Relaxed structures: Zn0.375Cd0.625S0.0625Se0.9375/AlAs0.5Sb0.5 on InP(110)

Each layer is strained to the substrate's lattice, and an alloy is one quasirandom cell.

Bulk Zn0.375Cd0.625S0.0625Se0.9375, strained in its (110) plane (10 Cd, 1 S, 15 Se and 6 Zn atoms), relaxed in r2SCAN+rVV10:
32
Lattice="8.3226 0 0 0 11.77 0 0 0 8.4231" pbc="T T T"
Zn 4.175 0.106 1.095
Zn 8.316 0.1 1.095
Cd 4.16 5.814 1.083
Zn 8.307 5.815 1.1
Se 2.084 10.544 1.063
Se 6.244 10.536 1.064
Se 1.957 4.366 1.177
Se 6.353 4.352 1.167
Se 4.173 1.601 3.044
Zn 2.042 2.865 3.122
Se 8.317 7.262 3.054
Cd 2.035 8.904 3.117
Cd 6.288 8.911 3.115
Se 8.31 1.474 3.169
Zn 6.279 2.921 3.178
Se 4.167 7.394 3.171
Se 2.083 4.241 5.147
S 6.251 4.229 5.128
Zn 0 0.066 5.223
Cd 4.158 0.082 5.211
Cd 4.227 5.761 5.22
Cd 8.269 5.778 5.231
Se 1.964 10.398 5.266
Se 6.356 10.399 5.266
Cd 6.291 2.963 7.337
Se 4.168 7.322 7.349
Se 8.307 1.294 7.359
Cd 2.033 2.91 7.413
Cd 2.034 8.876 7.422
Cd 6.29 8.886 7.425
Se 4.178 1.425 7.474
Se 8.315 7.185 7.484

A superlattice of the two layers (32 Al, 16 As, 20 Cd, 2 S, 16 Sb, 30 Se and 12 Zn atoms), relaxed in r2SCAN:
128
Lattice="8.3226 0 0 0 11.77 0 0 0 33.6248" pbc="T T T"
Zn 0.001 0.117 0.901
Zn 4.161 0.095 0.882
Zn 8.313 5.796 0.924
Se 1.943 4.218 1.047
Se 2.059 10.436 0.979
Se 6.263 10.431 0.953
Se 6.374 4.209 1.116
Cd 4.162 5.705 1.051
Se 4.175 1.432 2.978
Zn 2.038 2.696 3.031
Se 8.308 7.096 3.001
Cd 2.033 8.738 3.034
Cd 6.287 8.77 3.023
Se 8.31 1.31 3.113
Zn 6.285 2.753 3.146
Se 4.173 7.239 3.197
Se 2.083 4.08 5.058
S 6.249 4.072 5.087
Cd 4.223 5.603 5.236
Cd 8.273 5.623 5.182
Se 1.963 10.232 5.195
Se 6.361 10.247 5.188
Zn 0.008 11.684 5.169
Cd 4.156 11.695 5.156
Se 8.316 1.134 7.315
Cd 2.035 2.766 7.344
Cd 6.293 2.798 7.297
Cd 6.29 8.728 7.348
Se 4.173 1.264 7.423
Se 8.317 7.024 7.434
Se 4.168 7.163 7.359
Cd 2.034 8.721 7.365
Se 2.086 10.369 9.447
Se 6.246 10.371 9.42
Cd 4.163 5.667 9.527
Zn 8.311 5.654 9.475
Zn -0.001 11.7 9.473
Zn 4.174 11.711 9.466
Se 1.963 4.204 9.551
Se 6.355 4.191 9.551
Se 4.175 1.429 11.421
Se 8.317 7.11 11.428
Zn 2.042 2.691 11.492
Cd 2.036 8.758 11.528
Cd 6.292 8.774 11.492
Se 8.314 1.297 11.561
Zn 6.283 2.749 11.557
Se 4.173 7.244 11.622
Se 2.085 4.03 13.537
S 6.248 4.036 13.514
Cd 4.215 5.553 13.625
Cd 8.28 5.558 13.555
Zn 0.018 11.684 13.642
Cd 4.159 11.7 13.605
Se 1.975 10.236 13.695
Se 6.362 10.255 13.651
Se 0.013 1.258 15.775
Se 0.03 7.07 15.767
Se 4.135 7.103 15.797
Cd 6.27 8.733 15.832
Se 4.149 1.353 15.852
Cd 6.282 2.953 15.854
Cd 2.041 2.957 15.972
Cd 2.054 8.822 15.953
Al 4.063 0.082 17.904
As 6.263 4.535 17.91
Al 4.163 5.837 17.869
Al 8.322 5.867 17.874
Sb 6.255 10.437 17.949
As 2.055 10.489 17.945
Al 0.087 0.156 17.965
As 2.061 4.549 18.01
Al 6.355 3.106 19.902
Al 2.076 9.103 19.944
As 0.038 1.681 19.954
Sb 4.137 1.679 20.012
Sb 4.114 7.448 19.954
Sb 0.041 7.45 20.005
Al 1.979 3.2 20.066
Al 6.238 8.964 20.092
Al 0.007 0.391 22.109
Al 4.026 5.903 22.096
As 2.029 4.479 22.201
Sb 6.272 4.504 22.156
Al 0.116 6.024 22.248
Sb 2.043 10.506 22.183
Sb 6.284 10.512 22.206
Al 4.158 0.277 22.27
As 0.027 1.675 24.247
Sb 4.132 7.45 24.225
As 4.127 1.691 24.281
Al 6.249 2.999 24.338
Al 2.065 3.088 24.264
As 0.051 7.434 24.275
Al 6.374 8.861 24.258
Al 1.969 8.981 24.349
Al 4.044 0.164 26.213
Al 0.01 5.918 26.225
Al 0.096 0.269 26.299
As 2.048 4.501 26.303
As 6.28 4.505 26.286
Al 4.159 5.81 26.285
As 2.035 10.514 26.279
Sb 6.265 10.494 26.32
As 0.041 1.693 28.349
Al 6.357 3.109 28.314
Al 2.075 9.089 28.282
Sb 4.134 1.674 28.395
Al 1.978 3.209 28.431
Sb 0.041 7.431 28.403
Sb 4.108 7.42 28.364
Al 6.233 8.951 28.447
Al 0.003 0.368 30.45
Al 4.029 5.932 30.536
Sb 2.04 10.49 30.526
Al 4.159 0.26 30.638
As 2.025 4.5 30.587
Sb 6.27 4.525 30.57
Sb 6.284 10.496 30.571
Al 0.104 6.058 30.676
As 0.013 1.592 32.584
As 4.141 1.645 32.65
Al 2.051 2.98 32.566
Sb 4.148 7.502 32.633
Al 6.263 2.911 32.671
As 0.023 7.43 32.726
Al 1.958 8.941 32.676
Al 6.374 8.907 32.666
